Relaxed structures: Fm-3m NaCl(100) on Fm-3m CaO(100)

4 cells of NaCl(100) on 5 of CaO(100), with [01-1] along [01-3]; the film is strained by −3.5% and −3.5% in the plane and +1.5% along its normal. The learned potential PET-MAD placed the film on the substrate, for up to three pairs of terminations. DFT then relaxed up to 6 Å on each side of the interface, with the rest of the substrate held and the rest of the film rigid, and the same atoms of each slab alone.

The interface (40 Ca, 28 Cl, 28 Na and 40 O atoms), relaxed in r2SCAN+rVV10:
136
Lattice="3.3892 6.7783 0 -6.7783 3.3892 0 0 0 50.4" pbc="T T F"
Ca -1.694 1.692 6.79
O -3.39 3.386 6.821
O -0.001 3.386 6.821
Ca -5.083 5.081 6.79
Ca -1.694 5.081 6.79
Ca 1.696 5.081 6.79
O -3.39 6.775 6.821
O -0.001 6.775 6.821
O 3.389 6.775 6.821
Ca -1.694 8.47 6.79
O -1.695 1.694 9.166
Ca -6.778 3.388 9.156
Ca -3.389 3.388 9.156
Ca 0.001 3.388 9.156
O -5.085 5.084 9.166
O -1.695 5.084 9.166
O 1.694 5.084 9.166
Ca -3.389 6.777 9.156
Ca 0.001 6.777 9.156
O -1.695 8.473 9.166
O 0 0 11.548
Ca -1.695 1.695 11.548
O -3.389 3.389 11.548
O 0 3.389 11.548
Ca -5.084 5.084 11.548
Ca -1.695 5.084 11.548
Ca 1.695 5.084 11.548
O -3.389 6.778 11.548
O 0 6.778 11.548
Ca -1.695 8.473 11.548
Ca 0 0 13.944
O -1.695 1.695 13.944
Ca -3.389 3.389 13.944
Ca 0 3.389 13.944
O -5.084 5.084 13.944
O -1.695 5.084 13.944
O 1.695 5.084 13.944
Ca -3.389 6.778 13.944
Ca 0 6.778 13.944
O -1.695 8.473 13.944
O 0 0 16.341
Ca -1.695 1.695 16.341
O -3.389 3.389 16.341
O 0 3.389 16.341
Ca -5.084 5.084 16.341
Ca -1.695 5.084 16.341
Ca 1.695 5.084 16.341
O -3.389 6.778 16.341
O 0 6.778 16.341
Ca -1.695 8.473 16.341
Ca 0 0 18.737
O -1.695 1.695 18.737
Ca -3.389 3.389 18.737
Ca 0 3.389 18.737
O -5.084 5.084 18.737
O -1.695 5.084 18.737
O 1.695 5.084 18.737
Ca -3.389 6.778 18.737
Ca 0 6.778 18.737
O -1.695 8.473 18.737
O 0.001 0.001 21.122
Ca -1.705 1.699 21.118
O -3.381 3.408 21.14
O -0.016 3.394 21.14
Ca -5.079 5.095 21.118
Ca -1.692 5.083 21.143
Ca 1.693 5.072 21.117
O -3.369 6.772 21.14
O -0.004 6.76 21.14
Ca -1.681 8.47 21.117
O -1.719 1.675 23.435
Ca -6.778 3.388 23.424
O -5.1 5.108 23.434
O 1.719 5.057 23.432
O -1.668 8.494 23.43
Ca -0.005 3.346 23.503
Ca -3.429 3.4 23.504
Ca -3.374 6.819 23.499
Ca 0.044 6.769 23.498
O -1.687 5.084 23.641
Na -1.651 5.081 26.081
Cl -0.743 2.564 26.604
Cl -4.16 4.18 26.605
Cl 0.872 5.977 26.61
Cl -2.54 7.595 26.611
Na -3.33 1.691 26.761
Na -5.033 6.775 26.761
Na -6.724 3.384 26.852
Cl -3.331 1.69 29.506
Na -0.796 2.567 29.463
Cl -6.72 3.385 29.529
Na -4.149 4.238 29.463
Cl -1.637 5.078 29.488
Na 0.875 5.919 29.462
Cl -5.026 6.773 29.506
Na -2.477 7.591 29.462
Na -3.33 1.69 32.309
Cl -0.789 2.537 32.309
Na -6.72 3.384 32.309
Cl -4.178 4.231 32.309
Na -1.636 5.079 32.309
Cl 0.906 5.926 32.309
Na -5.025 6.773 32.309
Cl -2.483 7.62 32.309
Cl -3.33 1.69 35.127
Na -0.789 2.537 35.127
Cl -6.72 3.384 35.127
Na -4.178 4.231 35.127
Cl -1.636 5.079 35.127
Na 0.906 5.926 35.127
Cl -5.025 6.773 35.127
Na -2.483 7.62 35.127
Na -3.33 1.69 37.945
Cl -0.789 2.537 37.945
Na -6.72 3.384 37.945
Cl -4.178 4.231 37.945
Na -1.636 5.079 37.945
Cl 0.906 5.926 37.945
Na -5.025 6.773 37.945
Cl -2.483 7.62 37.945
Cl -3.326 1.693 40.748
Cl -6.715 3.387 40.748
Cl -1.631 5.082 40.748
Cl -5.02 6.776 40.748
Na -0.783 2.541 40.785
Na -4.172 4.236 40.785
Na 0.911 5.931 40.785
Na -2.478 7.625 40.785
Na -3.328 1.693 43.512
Na -6.717 3.388 43.512
Na -1.634 5.082 43.512
Na -5.023 6.777 43.512
Cl -0.786 2.54 43.635
Cl -4.175 4.234 43.635
Cl 0.909 5.929 43.635
Cl -2.48 7.624 43.635

The strained slab of Fm-3m NaCl(100) alone (28 Cl and 28 Na atoms), relaxed in r2SCAN+rVV10:
56
Lattice="3.3892 6.7783 0 -6.7783 3.3892 0 0 0 30.24" pbc="T T F"
Cl -0.774 2.528 6.621
Cl -4.164 4.222 6.619
Cl 0.92 5.917 6.614
Cl -2.47 7.612 6.62
Na -3.318 1.68 6.74
Na -6.708 3.375 6.739
Na -1.62 5.07 6.735
Na -5.012 6.766 6.74
Cl -3.315 1.68 9.5
Na -0.774 2.529 9.462
Cl -6.705 3.377 9.498
Na -4.161 4.224 9.45
Cl -1.621 5.071 9.498
Na 0.919 5.918 9.451
Cl -5.011 6.765 9.5
Na -2.469 7.616 9.458
Na -3.317 1.68 12.3
Cl -0.775 2.528 12.3
Na -6.706 3.375 12.3
Cl -4.165 4.222 12.3
Na -1.623 5.069 12.3
Cl 0.919 5.917 12.3
Na -5.012 6.764 12.3
Cl -2.47 7.611 12.3
Cl -3.317 1.68 15.119
Na -0.775 2.528 15.119
Cl -6.706 3.375 15.119
Na -4.165 4.222 15.119
Cl -1.623 5.069 15.119
Na 0.919 5.917 15.119
Cl -5.012 6.764 15.119
Na -2.47 7.611 15.119
Na -3.317 1.68 17.937
Cl -0.775 2.528 17.937
Na -6.706 3.375 17.937
Cl -4.165 4.222 17.937
Na -1.623 5.069 17.937
Cl 0.919 5.917 17.937
Na -5.012 6.764 17.937
Cl -2.47 7.611 17.937
Cl -3.313 1.684 20.74
Cl -6.702 3.378 20.74
Cl -1.618 5.073 20.74
Cl -5.007 6.767 20.74
Na -0.77 2.532 20.776
Na -4.159 4.227 20.776
Na 0.925 5.921 20.776
Na -2.465 7.616 20.776
Na -3.315 1.684 23.504
Na -6.704 3.379 23.504
Na -1.62 5.073 23.504
Na -5.01 6.768 23.504
Cl -0.772 2.531 23.626
Cl -4.162 4.225 23.626
Cl 0.922 5.92 23.626
Cl -2.467 7.615 23.626
